Relaxed surfaces of SrPd2Ga3 (P6/mmm)

Miller indices refer to the conventional cell with roughly a = 5.5 Å, c = 4.2 Å. A slab's termination, or an adsorbate's site, needn't be the most stable one. Unless it was free, the lattice is the bulk crystal's, which may come from another functional.

A (10-10) slab (6 Ga, 4 Pd and 2 Sr atoms), relaxed in RPBE with the first 6 atoms held:
12
Lattice="4.3054 0 0 0 5.6567 0 0 0 23.5647" pbc="T T F"
Sr 0 0 6.512
Ga 2.153 2.828 6.494
Pd 0 2.828 8.205
Ga 2.153 1.414 8.899
Ga 2.153 4.243 8.899
Pd 0 0 9.716
Sr 0 2.828 11.319
Ga 2.153 0 11.378
Pd 0 0 13.339
Ga 2.153 1.402 13.967
Ga 2.153 4.255 13.967
Pd 0 2.828 14.258

A (10-10) slab with H added as an adsorbate (12 Ga, 1 H, 8 Pd and 4 Sr atoms), relaxed in RPBE with the first 12 atoms held:
25
Lattice="4.3054 5.6567 0 -4.3054 5.6567 0 0 0 23.5647" pbc="T T F"
Pd 0 2.828 6.795
Pd 0 8.485 6.795
Ga -2.153 4.257 7.104
Ga 2.153 4.257 7.104
Ga -2.153 7.056 7.104
Ga 2.153 7.056 7.104
Pd 0 0 7.743
Pd 0 5.657 7.743
Sr 0 2.828 9.716
Ga -2.153 5.657 9.716
Ga 2.153 5.657 9.716
Sr 0 8.485 9.716
Pd 0.008 5.633 11.528
Pd -0.008 11.29 11.528
Ga 2.153 4.193 12.031
Ga -2.153 4.235 12.143
Ga -2.153 7.083 12.08
Ga 2.153 7.039 12.169
Pd 0.037 2.837 12.925
Pd -0.037 8.493 12.925
Ga 2.153 8.413 14.546
Sr -4.26 5.656 14.649
Sr -0.046 5.656 14.649
Ga 2.153 2.897 14.655
H -2.153 6.876 15.388

A (10-10) slab with H added as an adsorbate (12 Ga, 1 H, 8 Pd and 4 Sr atoms), relaxed in RPBE with the first 12 atoms held:
25
Lattice="4.3054 5.6567 0 -4.3054 5.6567 0 0 0 23.5647" pbc="T T F"
Pd 0 2.828 6.795
Pd 0 8.485 6.795
Ga -2.153 4.257 7.104
Ga 2.153 4.257 7.104
Ga -2.153 7.056 7.104
Ga 2.153 7.056 7.104
Pd 0 0 7.743
Pd 0 5.657 7.743
Sr 0 2.828 9.716
Ga -2.153 5.657 9.716
Ga 2.153 5.657 9.716
Sr 0 8.485 9.716
Pd 0 0 11.349
Pd 0 5.657 11.349
Ga -2.153 4.246 12.134
Ga 2.153 7.067 12.134
Ga 2.152 4.277 12.19
Ga -2.153 7.037 12.19
Pd -0.012 2.828 12.891
Pd 0.01 8.485 12.885
Ga 2.15 2.828 14.415
Sr -0.001 5.659 14.53
Sr -0.001 11.311 14.53
Ga 2.15 8.485 14.556
H -2.144 8.485 16.044
